Relaxed point defects in Hf7ZrO16 (P-1)

Each is one defect in a periodic cell, named by the atoms that it adds and removes. Nearby atoms may have rearranged, and its site needn't be the most stable one. Unless it was free, the lattice is the bulk crystal's, which may come from another functional.

Cr in place of one Hf atom (CrHf27O64Zr4, charge +2), loosely relaxed in r2SCAN:
96
Lattice="5.1109 -3.9382 -7.9499 -6.3198 -8.2262 0.003 -5.5709 4.271 -7.9427" pbc="T T T"
O -4.407 -5.327 -15.033
O -1.265 -1.231 -15.023
O -7.099 -6.051 -13.984
O -3.852 -1.993 -13.9
Hf -0.5 0.092 -13.681
Hf -3.601 -4.077 -13.621
O 0.628 -1.619 -13.056
O -2.496 -5.758 -13.034
Hf -6.563 -5.04 -12.177
Hf -3.425 -0.888 -12.159
O -5.641 -7.047 -12.032
O -2.42 -3.016 -11.947
O -1.373 -0.609 -11.875
O -4.475 -4.767 -11.763
Hf -0.38 -2.659 -11.661
Hf -3.54 -6.796 -11.618
O 1.529 -3.351 -11.099
O -6.95 -3.324 -11.101
O -3.805 0.813 -11.076
O -1.61 -7.458 -11.028
O -7.657 -6.059 -10.811
O -4.419 -1.965 -10.77
Hf -6.521 -7.753 -10.215
Hf -3.329 -3.703 -10.178
O -9.667 -4.069 -10.057
O -6.482 0.033 -10.061
O -4.272 -8.127 -10.03
O 0.097 -1.561 -9.933
O -2.979 -5.74 -9.809
O -1.058 -3.957 -9.733
Zr -6.186 -2.059 -9.682
Zr 2.231 -2.039 -9.709
Hf -3.039 2.086 -9.677
Hf -0.811 -6.192 -9.584
O 0.237 -7.975 -9.118
O -1.912 0.371 -9.069
O -5.023 -3.753 -9.041
O 3.301 -3.746 -9.009
O -5.746 -6.483 -8.815
O -2.512 -2.321 -8.837
Hf -3.822 -7.167 -8.204
Hf -9.153 -3.055 -8.222
Hf -5.988 1.047 -8.218
O -8.201 -5.072 -8.073
Cr -0.848 -2.907 -8.134
O -2.966 -9.287 -8.012
O 0.382 -5.498 -7.991
O 0.881 -2.98 -8
O -5.035 -0.958 -8.048
O -1.753 -7.004 -7.818
O -7.051 -2.806 -7.828
O -3.904 1.325 -7.848
Hf -0.798 -9 -7.682
Hf 2.346 -4.958 -7.68
Hf -6.107 -4.826 -7.677
Hf -3.008 -0.647 -7.7
O -0.997 -1.433 -7.232
O -4.121 -5.443 -7.107
O -1.527 -3.96 -7.017
O -4.907 -8.239 -6.833
O -10.207 -4.116 -6.836
O -7.028 -0.029 -6.822
Zr -0.494 -5.941 -6.185
Zr -9.064 -5.809 -6.221
Hf -5.914 -1.72 -6.225
Hf -3.73 -9.896 -6.149
O -6.833 -6.193 -6.061
O -3.659 -2.119 -6.113
O 2.799 -3.757 -5.959
O -2.39 0.25 -5.902
O -0.247 -7.975 -5.837
O -5.599 -3.804 -5.829
Hf -3.472 -4.193 -5.659
Hf -0.226 -0.026 -5.624
O -2.308 -5.859 -5.153
O 0.811 -1.793 -5.141
O -2.972 -8.635 -4.838
O -8.304 -4.521 -4.824
O 0.184 -4.541 -4.846
O -5.141 -0.453 -4.834
Hf -6.395 -5.166 -4.206
Hf -3.225 -1.102 -4.24
O -5.461 -7.253 -4.074
O -2.282 -3.141 -4.114
O -4.288 -4.955 -3.886
O -1.143 -0.832 -3.849
Hf -3.335 -6.966 -3.708
Hf -0.187 -2.869 -3.705
O -7.461 -6.283 -2.864
O -4.253 -2.156 -2.837
Hf -3.146 -3.88 -2.255
Hf -6.361 -7.985 -2.215
O -2.86 -5.955 -1.892
O 0.295 -1.821 -1.87
O -2.351 -2.634 -0.869
O -5.574 -6.726 -0.846

Cr in place of one Hf atom (CrHf27O64Zr4, charge -2, atomic moments summing to 3.5 μB), loosely relaxed in r2SCAN:
96
Lattice="5.1109 -3.9382 -7.9499 -6.3198 -8.2262 0.003 -5.5709 4.271 -7.9427" pbc="T T T"
O -4.405 -5.331 -15.017
O -1.253 -1.219 -15.024
O -7.107 -6.077 -14.026
O -3.896 -1.948 -13.981
Hf -3.647 -4.03 -13.625
Hf -0.5 0.068 -13.643
O -2.509 -5.725 -13.023
O 0.625 -1.621 -13.032
Hf -6.608 -5.034 -12.212
Hf -3.434 -0.916 -12.183
O -5.652 -7.06 -12.041
O -2.492 -2.955 -12.022
O -4.51 -4.774 -11.797
O -1.368 -0.647 -11.816
Hf -3.547 -6.789 -11.624
Hf -0.409 -2.707 -11.611
O 1.537 -3.377 -11.066
O -1.616 -7.436 -11.036
O -6.982 -3.398 -11.035
O -3.809 0.747 -11.024
O -7.669 -6.1 -10.832
O -4.498 -2.007 -10.83
Hf -6.51 -7.789 -10.214
Hf -3.32 -3.68 -10.168
O -1.136 -4.067 -10.071
O -4.275 -8.135 -10.037
O -9.656 -4.098 -10.035
O -6.489 0.029 -10.047
O 0.154 -1.58 -9.936
O -3.064 -5.755 -9.795
Zr -6.197 -2.074 -9.669
Zr 2.262 -2.067 -9.655
Hf -3.036 2.044 -9.665
Hf -0.837 -6.099 -9.625
O 0.266 -7.912 -9.084
O 3.437 -3.803 -9.087
O -1.891 0.361 -9.055
O -5.056 -3.782 -9.031
O -5.76 -6.498 -8.823
O -2.653 -2.356 -8.835
Cr -0.747 -2.85 -8.261
Hf -3.812 -7.164 -8.207
Hf -9.164 -3.057 -8.212
Hf -6.006 1.054 -8.212
O -2.866 -9.201 -8.05
O 0.37 -5.296 -8.088
O -8.209 -5.088 -8.065
O -5.061 -0.97 -8.033
O -1.74 -6.94 -7.852
O -3.907 1.304 -7.852
O -7.078 -2.81 -7.813
O 1.473 -2.829 -7.829
Hf -0.78 -8.94 -7.688
Hf -6.116 -4.844 -7.662
Hf 2.343 -4.837 -7.693
Hf -2.939 -0.736 -7.677
O -4.212 -5.529 -7.035
O -1.052 -1.346 -7.026
O -4.882 -8.253 -6.854
O -1.758 -4.202 -6.84
O -10.224 -4.119 -6.839
O -7.062 -0.018 -6.834
Hf -3.764 -9.975 -6.26
Zr -0.585 -5.775 -6.255
Zr -9.082 -5.835 -6.203
Hf -5.915 -1.72 -6.22
O -6.86 -6.221 -6.053
O -3.715 -2.115 -6.065
O -0.278 -7.942 -5.858
O -5.638 -3.804 -5.844
O 2.873 -3.816 -5.842
O -2.487 0.308 -5.821
Hf -3.37 -4.212 -5.712
Hf -0.259 -0.097 -5.698
O 0.89 -1.779 -5.062
O -2.292 -5.92 -5.035
O -2.973 -8.648 -4.876
O -5.153 -0.427 -4.854
O -8.306 -4.512 -4.831
O 0.21 -4.51 -4.835
Hf -3.216 -1.094 -4.252
Hf -6.363 -5.166 -4.222
O -5.423 -7.237 -4.079
O -2.261 -3.125 -4.084
O -1.123 -0.831 -3.86
O -4.29 -4.944 -3.849
Hf -3.349 -7 -3.708
Hf -0.174 -2.857 -3.705
O -7.413 -6.264 -2.863
O -4.266 -2.168 -2.876
Hf -6.305 -7.971 -2.256
Hf -3.151 -3.863 -2.261
O -2.855 -5.958 -1.877
O 0.322 -1.834 -1.88
O -5.532 -6.686 -0.874
O -2.352 -2.577 -0.894

Cr in place of one Hf atom (CrHf27O64Zr4, charge -1, atomic moments summing to 2.7 μB), loosely relaxed in r2SCAN:
96
Lattice="5.1109 -3.9382 -7.9499 -6.3198 -8.2262 0.003 -5.5709 4.271 -7.9427" pbc="T T T"
O -4.414 -5.322 -15.019
O -1.249 -1.198 -15.011
O -7.09 -6.039 -13.982
O -3.934 -1.949 -14.011
Hf -3.687 -4.064 -13.595
Hf -0.468 0.131 -13.6
O 0.618 -1.669 -13.066
O -2.524 -5.748 -13.037
Cr -6.752 -4.824 -12.242
Hf -3.438 -0.913 -12.193
O -5.577 -7.293 -12.046
O -2.507 -2.971 -12.036
O -4.536 -4.822 -11.8
O -1.372 -0.676 -11.814
Hf -3.602 -6.809 -11.653
Hf -0.421 -2.697 -11.66
O 1.523 -3.36 -11.061
O -3.805 0.758 -11.051
O -1.629 -7.463 -11.042
O -6.998 -3.345 -11.045
O -7.603 -6.063 -10.89
O -4.493 -1.994 -10.83
Hf -6.5 -7.752 -10.246
Hf -3.387 -3.722 -10.223
O -1.161 -4.084 -10.051
O -4.287 -8.169 -10.001
O -9.655 -4.065 -10.046
O -6.498 0.058 -10.036
O -3.068 -5.781 -9.81
O 0.082 -1.655 -9.846
Hf -0.868 -6.174 -9.666
Zr -6.208 -2.06 -9.68
Zr 2.289 -2.047 -9.67
Hf -2.98 2.068 -9.728
O 3.436 -3.768 -9.059
O -1.897 0.369 -9.096
O 0.271 -7.863 -9.037
O -5.058 -3.765 -9.039
O -2.601 -2.384 -8.854
O -5.751 -6.505 -8.811
Hf -3.816 -7.158 -8.195
Hf -9.168 -3.052 -8.211
Hf -0.667 -3.042 -8.235
Hf -5.997 1.076 -8.193
O -8.203 -5.081 -8.086
O 0.289 -5.074 -8.074
O -2.865 -9.203 -8.024
O -5.051 -0.963 -8.042
O -3.895 1.309 -7.887
O -1.731 -6.916 -7.837
O -7.079 -2.801 -7.822
O 1.428 -2.795 -7.817
Hf -6.12 -4.839 -7.68
Hf 2.389 -4.829 -7.672
Hf -2.955 -0.715 -7.716
Hf -0.788 -8.958 -7.634
O -4.181 -5.488 -7.059
O -1.013 -1.366 -7.099
O -4.858 -8.235 -6.818
O -10.221 -4.119 -6.848
O -1.725 -4.094 -6.849
O -7.063 -0.011 -6.827
Hf -3.714 -9.943 -6.206
Zr -9.09 -5.84 -6.235
Zr -0.577 -5.821 -6.219
Hf -5.936 -1.709 -6.231
O -6.849 -6.233 -6.078
O -3.71 -2.107 -6.081
O -5.628 -3.804 -5.851
O -2.469 0.278 -5.867
O -0.31 -7.916 -5.813
O 2.873 -3.796 -5.845
Hf -3.422 -4.181 -5.694
Hf -0.249 -0.09 -5.7
O -2.302 -5.875 -5.071
O 0.881 -1.779 -5.075
O -8.289 -4.536 -4.861
O -2.979 -8.615 -4.844
O 0.192 -4.507 -4.844
O -5.164 -0.442 -4.842
Hf -3.222 -1.084 -4.256
Hf -6.376 -5.178 -4.247
O -5.428 -7.224 -4.085
O -2.272 -3.107 -4.085
O -4.293 -4.918 -3.856
O -1.128 -0.815 -3.871
Hf -3.351 -6.953 -3.693
Hf -0.177 -2.846 -3.695
O -7.42 -6.267 -2.873
O -4.273 -2.152 -2.863
Hf -6.295 -7.964 -2.251
Hf -3.147 -3.837 -2.243
O -2.867 -5.923 -1.872
O 0.329 -1.813 -1.893
O -5.538 -6.667 -0.872
O -2.368 -2.548 -0.873

Cr in place of one Hf atom (CrHf27O64Zr4, charge +1, atomic moments summing to 1 μB), loosely relaxed in r2SCAN:
96
Lattice="5.1109 -3.9382 -7.9499 -6.3198 -8.2262 0.003 -5.5709 4.271 -7.9427" pbc="T T T"
O -4.409 -5.371 -15.039
O -1.265 -1.213 -15.017
O -7.102 -6.082 -14.014
O -3.938 -1.954 -13.983
Hf -3.63 -4.074 -13.682
Hf -0.492 0.072 -13.647
O -2.506 -5.735 -13.039
O 0.613 -1.616 -13.029
Hf -6.571 -5.001 -12.225
Hf -3.413 -0.963 -12.227
O -5.682 -7.025 -11.997
O -2.49 -2.932 -12.045
O -4.49 -4.752 -11.81
O -1.373 -0.608 -11.768
Hf -0.409 -2.7 -11.65
Hf -3.538 -6.794 -11.647
O -6.948 -3.37 -11.068
O 1.51 -3.358 -11.058
O -1.627 -7.456 -11.041
O -3.684 0.997 -10.866
O -4.436 -1.914 -10.769
O -7.654 -6.06 -10.689
Hf -6.438 -7.812 -10.201
Hf -3.353 -3.679 -10.2
O -6.539 0.014 -10.065
O -4.291 -8.166 -10.045
O -9.674 -4.361 -9.979
O -1.157 -4.061 -10.03
O -3.057 -5.766 -9.819
O 0.084 -1.645 -9.824
Hf -0.864 -6.163 -9.651
Zr -6.211 -2.063 -9.669
Zr 2.309 -2.058 -9.67
Cr -2.821 1.889 -9.736
O 0.243 -7.904 -9.074
O -5.044 -3.771 -9.057
O -1.878 0.456 -9.06
O 3.41 -3.772 -9.049
O -5.738 -6.519 -8.805
O -2.585 -2.35 -8.835
Hf -6 1.096 -8.269
Hf -3.792 -7.158 -8.196
Hf -9.159 -3.152 -8.242
Hf -0.664 -3.027 -8.203
O -8.158 -5.101 -8.052
O 0.277 -5.085 -8.052
O -2.861 -9.209 -8.04
O -5.049 -0.926 -8.049
O -3.859 1.38 -8.036
O -1.717 -6.912 -7.829
O -7.058 -2.808 -7.829
O 1.418 -2.798 -7.812
Hf -0.767 -8.999 -7.701
Hf -6.099 -4.839 -7.67
Hf 2.368 -4.844 -7.688
Hf -2.993 -0.706 -7.685
O -4.155 -5.488 -7.068
O -1.015 -1.316 -7.123
O -7.053 -0.017 -6.854
O -4.84 -8.231 -6.812
O -10.218 -4.119 -6.812
O -1.691 -4.073 -6.786
Hf -3.753 -9.952 -6.22
Zr -9.068 -5.823 -6.246
Zr -0.579 -5.816 -6.194
Hf -5.927 -1.712 -6.246
O -3.714 -2.094 -6.1
O -6.833 -6.229 -6.039
O -0.287 -7.963 -5.858
O -2.52 0.312 -5.899
O -5.616 -3.804 -5.847
O 2.857 -3.815 -5.825
Hf -3.436 -4.191 -5.687
Hf -0.247 -0.076 -5.709
O -2.308 -5.912 -5.067
O 0.858 -1.807 -5.073
O -2.959 -8.692 -4.826
O -8.309 -4.533 -4.828
O -5.176 -0.425 -4.847
O 0.246 -4.51 -4.749
Hf -3.255 -1.075 -4.255
Hf -6.37 -5.199 -4.217
O -2.304 -3.106 -4.088
O -5.401 -7.278 -4.042
O -4.29 -4.944 -3.865
O -1.173 -0.796 -3.944
Hf -3.34 -7.017 -3.715
Hf -0.293 -2.801 -3.707
O -7.41 -6.292 -2.864
O -4.276 -2.16 -2.855
Hf -6.311 -8.045 -2.245
Hf -3.171 -3.881 -2.244
O -2.892 -6.018 -1.893
O -0.016 -1.848 -1.922
O -5.504 -6.742 -0.908
O -2.441 -2.605 -0.83

Cr in place of one Hf atom (CrHf55O128Zr8, atomic moments summing to 1.8 μB), relaxed in r2SCAN:
192
Lattice="10.6818 -8.2092 -0.0072 11.4307 4.288 -7.9529 1.2089 12.1643 7.9469" pbc="T T T"
O 18.451 0.009 -6.849
O 13.096 4.114 -6.844
Hf 19.585 -1.699 -6.237
Zr 14.238 2.401 -6.217
O 16.472 2.019 -6.074
O 11.112 6.117 -6.07
O 19.88 -3.788 -5.852
O 14.537 0.298 -5.857
Hf 16.751 -0.073 -5.697
Hf 11.403 4.03 -5.685
O 17.887 -1.765 -5.084
O 12.523 2.334 -5.055
O 20.358 -0.385 -4.882
O 15.022 3.72 -4.852
O 17.201 -4.503 -4.849
O 11.833 -0.419 -4.829
Hf 11.607 7.148 -4.254
Hf 13.783 -1.071 -4.249
Hf 8.457 3.046 -4.235
Hf 16.943 3.044 -4.234
O 14.732 -3.107 -4.098
O 9.408 0.978 -4.064
O 17.901 1.018 -4.095
O 12.55 5.114 -4.087
O 15.878 -0.81 -3.87
O 19.044 3.318 -3.897
O 13.701 7.403 -3.862
O 10.53 3.296 -3.85
Hf 16.824 -2.838 -3.705
Hf 11.476 1.25 -3.659
Hf 19.991 1.282 -3.746
Hf 14.64 5.367 -3.695
O 13.408 0.592 -3.108
O 8.083 4.712 -3.094
O 16.584 4.712 -3.092
O 11.24 8.831 -3.135
O 12.735 -2.147 -2.874
O 7.421 1.964 -2.857
O 15.886 1.966 -2.871
O 10.547 6.085 -2.877
O 19.055 6.08 -2.884
O 13.734 10.187 -2.871
Hf 13.859 -3.847 -2.265
Hf 17.011 0.281 -2.264
Hf 11.678 4.38 -2.25
Hf 20.183 4.389 -2.27
Hf 14.854 8.484 -2.256
Hf 8.539 0.251 -2.243
O 5.399 3.989 -2.108
O 13.88 3.995 -2.096
O 8.559 8.105 -2.114
O 17.066 8.094 -2.101
O 11.712 12.227 -2.104
O 10.761 -0.052 -1.973
O 14.146 -5.941 -1.892
O 8.846 -1.807 -1.88
O 17.322 -1.809 -1.886
O 20.464 2.303 -1.905
O 15.141 6.4 -1.877
O 11.925 2.3 -1.835
Hf 11.063 -2.179 -1.679
Zr 5.681 1.888 -1.733
Zr 14.124 1.866 -1.679
Hf 8.845 6.022 -1.729
Hf 17.353 6.005 -1.722
Zr 12.01 10.122 -1.731
O 12.153 -3.958 -1.142
O 6.831 0.177 -1.107
O 15.32 0.173 -1.105
O 9.974 4.318 -1.107
O 18.489 4.306 -1.118
O 13.151 8.4 -1.112
O 11.471 -6.673 -0.881
O 14.644 -2.559 -0.895
O 6.134 -2.549 -0.876
O 17.79 1.569 -0.89
O 12.445 5.677 -0.874
O 20.949 5.681 -0.885
O 15.618 9.785 -0.884
O 9.267 1.573 -0.842
Hf 8.077 -3.209 -0.27
Hf 2.729 0.893 -0.27
Cr 11.01 1.078 -0.256
Hf 5.876 5.019 -0.27
Hf 14.388 5.015 -0.275
Hf 9.048 9.129 -0.282
Hf 17.553 9.13 -0.272
Hf 12.21 13.239 -0.268
O 9.023 -5.248 -0.103
O 12.26 -1.363 -0.127
O 3.678 -1.137 -0.124
O 6.834 2.985 -0.101
O 15.322 2.972 -0.098
O 10.001 7.096 -0.133
O 18.506 7.091 -0.13
O 13.162 11.208 -0.101
O 10.152 -2.972 0.097
O 4.822 1.142 0.127
O 13.263 1.084 0.128
O 7.973 5.27 0.099
O 16.48 5.252 0.089
O 11.138 9.377 0.116
O 19.643 9.376 0.122
O 14.301 13.483 0.093
Hf 11.117 -4.999 0.253
Hf 5.768 -0.889 0.268
Hf 14.239 -0.893 0.26
Hf 17.423 3.224 0.257
Hf 8.892 3.27 0.263
Hf 12.092 7.342 0.266
Hf 20.595 7.342 0.266
Hf 15.254 11.448 0.261
O 7.733 -1.519 0.849
O 10.897 2.562 0.768
O 2.375 2.552 0.877
O 5.526 6.668 0.885
O 14.028 6.678 0.876
O 8.69 10.791 0.868
O 17.197 10.796 0.869
O 11.849 14.897 0.882
O 10.264 -0.059 0.961
O 4.835 3.924 1.105
O 13.323 3.935 1.089
O 7.992 8.061 1.098
O 16.49 8.063 1.096
O 11.156 12.16 1.105
Zr 11.376 -1.881 1.687
Hf 5.965 2.23 1.719
Hf 14.445 2.204 1.695
Zr 17.638 6.346 1.722
Zr 9.139 6.356 1.721
Hf 12.292 10.465 1.72
O 8.201 1.851 1.86
O 2.888 5.934 1.922
O 11.358 5.967 1.88
O 5.998 10.047 1.865
O 14.499 10.071 1.872
O 9.182 14.166 1.889
O 11.626 -3.981 2.082
O 6.282 0.147 2.093
O 14.766 0.142 2.101
O 9.463 4.22 2.07
O 17.927 4.238 2.088
O 12.587 8.376 2.093
Hf 8.472 -0.227 2.225
Hf 6.29 7.968 2.248
Hf 14.792 7.982 2.249
Hf 3.145 3.846 2.26
Hf 11.662 3.883 2.259
Hf 9.459 12.076 2.257
O 9.605 -1.9 2.808
O 4.276 2.155 2.881
O 12.747 2.171 2.851
O 7.426 6.271 2.874
O 15.917 6.276 2.864
O 10.586 10.385 2.861
O 12.091 -0.567 3.095
O 6.752 3.529 3.08
O 15.227 3.515 3.076
O 9.909 7.662 3.101
Hf 8.682 2.864 3.698
Hf 3.355 6.982 3.715
Hf 11.846 7.017 3.714
Hf 6.491 11.072 3.689
O 9.628 0.835 3.834
O 12.781 4.93 3.839
O 4.299 4.924 3.875
O 7.445 9.053 3.859
O 10.767 3.129 4.08
O 5.434 7.231 4.09
O 13.926 7.233 4.072
O 8.59 11.347 4.094
Hf 11.717 1.091 4.238
Hf 6.372 5.185 4.243
Hf 14.868 5.18 4.226
Hf 9.547 9.321 4.251
O 8.312 4.525 4.837
O 6.126 12.739 4.829
O 2.972 8.651 4.853
O 11.478 8.669 4.859
O 10.8 5.906 5.067
O 5.443 10.009 5.079
Hf 11.917 4.201 5.687
Hf 6.575 8.32 5.691
O 8.79 7.951 5.849
O 3.443 12.024 5.843
O 12.208 2.123 6.066
O 6.863 6.224 6.067
Zr 9.083 5.84 6.222
Hf 3.741 9.94 6.23
O 10.222 4.117 6.84
O 4.877 8.239 6.842

Sc in place of one Hf atom (Hf55O128ScZr8, charge -1), relaxed in r2SCAN:
192
Lattice="10.6818 -8.2092 -0.0072 11.4307 4.288 -7.9529 1.2089 12.1643 7.9469" pbc="T T T"
O 18.445 -0.006 -6.858
O 13.096 4.12 -6.855
Hf 19.585 -1.699 -6.241
Zr 14.243 2.405 -6.225
O 16.466 2.013 -6.074
O 11.11 6.116 -6.079
O 19.878 -3.787 -5.863
O 14.542 0.296 -5.863
Hf 16.753 -0.076 -5.703
Hf 11.403 4.032 -5.696
O 17.887 -1.769 -5.087
O 12.528 2.339 -5.08
O 17.201 -4.494 -4.864
O 11.859 -0.408 -4.878
O 20.35 -0.401 -4.872
O 15.022 3.724 -4.855
Hf 13.788 -1.074 -4.258
Hf 8.455 3.046 -4.251
Hf 16.961 3.057 -4.253
Hf 11.608 7.146 -4.259
O 14.739 -3.105 -4.101
O 9.391 1.008 -4.108
O 17.901 1.005 -4.107
O 12.558 5.116 -4.1
O 15.885 -0.813 -3.875
O 10.53 3.304 -3.867
O 19.036 3.305 -3.859
O 13.699 7.41 -3.862
Hf 16.828 -2.84 -3.71
Hf 11.473 1.242 -3.69
Hf 19.977 1.258 -3.714
Hf 14.648 5.38 -3.704
O 13.424 0.578 -3.117
O 8.083 4.703 -3.096
O 16.588 4.718 -3.099
O 11.233 8.8 -3.102
O 12.733 -2.153 -2.891
O 7.393 1.955 -2.901
O 15.911 1.969 -2.891
O 10.549 6.076 -2.887
O 19.052 6.084 -2.88
O 13.724 10.183 -2.881
Hf 13.862 -3.837 -2.262
Hf 8.548 0.268 -2.253
Hf 17.029 0.272 -2.269
Hf 11.69 4.377 -2.265
Hf 20.183 4.389 -2.27
Hf 14.851 8.488 -2.263
O 10.726 -0.14 -2.159
O 5.399 3.998 -2.104
O 13.911 4.023 -2.101
O 8.557 8.092 -2.102
O 17.058 8.102 -2.107
O 11.713 12.224 -2.102
O 14.147 -5.932 -1.888
O 8.812 -1.825 -1.87
O 17.326 -1.814 -1.89
O 11.996 2.312 -1.923
O 20.468 2.299 -1.887
O 15.147 6.411 -1.882
Hf 11.04 -2.184 -1.714
Zr 5.693 1.891 -1.728
Zr 14.176 1.896 -1.724
Hf 8.856 6.002 -1.726
Hf 17.354 6.014 -1.729
Zr 12.007 10.118 -1.729
O 12.171 -3.924 -1.116
O 6.829 0.17 -1.105
O 15.346 0.169 -1.125
O 9.995 4.316 -1.113
O 18.49 4.317 -1.112
O 13.16 8.405 -1.105
O 11.476 -6.657 -0.893
O 6.125 -2.555 -0.879
O 14.639 -2.544 -0.894
O 9.26 1.578 -0.906
O 17.799 1.576 -0.897
O 12.455 5.68 -0.882
O 20.952 5.686 -0.89
O 15.616 9.792 -0.894
Hf 8.072 -3.205 -0.273
Hf 2.73 0.899 -0.272
Sc 11.223 0.928 -0.272
Hf 5.892 5.015 -0.268
Hf 14.395 5.022 -0.271
Hf 9.05 9.124 -0.274
Hf 17.552 9.133 -0.28
Hf 12.209 13.238 -0.274
O 9.023 -5.244 -0.104
O 12.204 -1.181 -0.144
O 3.679 -1.136 -0.13
O 6.833 2.98 -0.097
O 15.353 2.997 -0.108
O 10.004 7.093 -0.133
O 18.504 7.102 -0.141
O 13.164 11.206 -0.106
O 10.157 -2.972 0.089
O 4.817 1.144 0.127
O 13.372 1.148 0.122
O 7.983 5.263 0.09
O 16.486 5.27 0.088
O 11.141 9.37 0.122
O 19.64 9.378 0.117
O 14.299 13.481 0.09
Hf 11.115 -4.991 0.255
Hf 5.771 -0.89 0.267
Hf 14.261 -0.875 0.258
Hf 8.953 3.208 0.255
Hf 17.435 3.232 0.256
Hf 12.094 7.337 0.266
Hf 20.593 7.347 0.256
Hf 15.253 11.449 0.257
O 7.695 -1.561 0.887
O 2.374 2.559 0.876
O 10.856 2.601 0.892
O 5.532 6.67 0.886
O 14.031 6.684 0.878
O 8.693 10.785 0.873
O 17.193 10.792 0.865
O 11.846 14.896 0.876
O 10.156 -0.19 1.105
O 4.832 3.933 1.102
O 13.34 3.944 1.094
O 7.985 8.06 1.096
O 16.487 8.068 1.089
O 11.153 12.155 1.092
Zr 11.313 -1.854 1.704
Hf 5.971 2.232 1.715
Hf 14.465 2.23 1.698
Zr 9.134 6.341 1.721
Zr 17.637 6.352 1.712
Hf 12.293 10.46 1.711
O 8.175 1.842 1.879
O 2.866 5.948 1.889
O 11.358 5.962 1.872
O 6.002 10.053 1.867
O 14.505 10.062 1.859
O 9.174 14.173 1.866
O 11.612 -3.985 2.086
O 6.261 0.144 2.092
O 14.773 0.147 2.106
O 17.929 4.246 2.087
O 9.412 4.254 2.117
O 12.589 8.373 2.095
Hf 8.492 -0.249 2.241
Hf 11.634 3.862 2.243
Hf 14.795 7.985 2.249
Hf 3.138 3.858 2.255
Hf 6.291 7.972 2.254
Hf 9.459 12.082 2.253
O 9.598 -1.952 2.885
O 4.272 2.165 2.873
O 12.778 2.177 2.873
O 7.418 6.279 2.881
O 15.922 6.286 2.868
O 10.594 10.391 2.863
O 12.097 -0.558 3.104
O 6.734 3.531 3.092
O 15.244 3.54 3.077
O 9.909 7.661 3.098
Hf 8.678 2.868 3.692
Hf 3.347 6.986 3.706
Hf 11.845 7.003 3.703
Hf 6.495 11.082 3.693
O 9.625 0.84 3.859
O 4.288 4.935 3.861
O 12.792 4.954 3.862
O 7.442 9.054 3.858
O 10.769 3.13 4.086
O 5.427 7.235 4.092
O 13.928 7.246 4.075
O 8.588 11.341 4.075
Hf 11.719 1.101 4.239
Hf 6.367 5.187 4.243
Hf 14.869 5.193 4.232
Hf 9.54 9.321 4.247
O 8.3 4.524 4.848
O 6.121 12.737 4.843
O 2.973 8.643 4.864
O 11.473 8.659 4.853
O 10.792 5.907 5.064
O 5.438 10.009 5.073
Hf 11.921 4.208 5.681
Hf 6.573 8.318 5.688
O 8.783 7.944 5.842
O 3.446 12.028 5.845
O 12.213 2.128 6.068
O 6.854 6.228 6.069
Zr 9.077 5.84 6.219
Hf 3.741 9.942 6.23
O 10.227 4.124 6.84
O 4.878 8.243 6.843
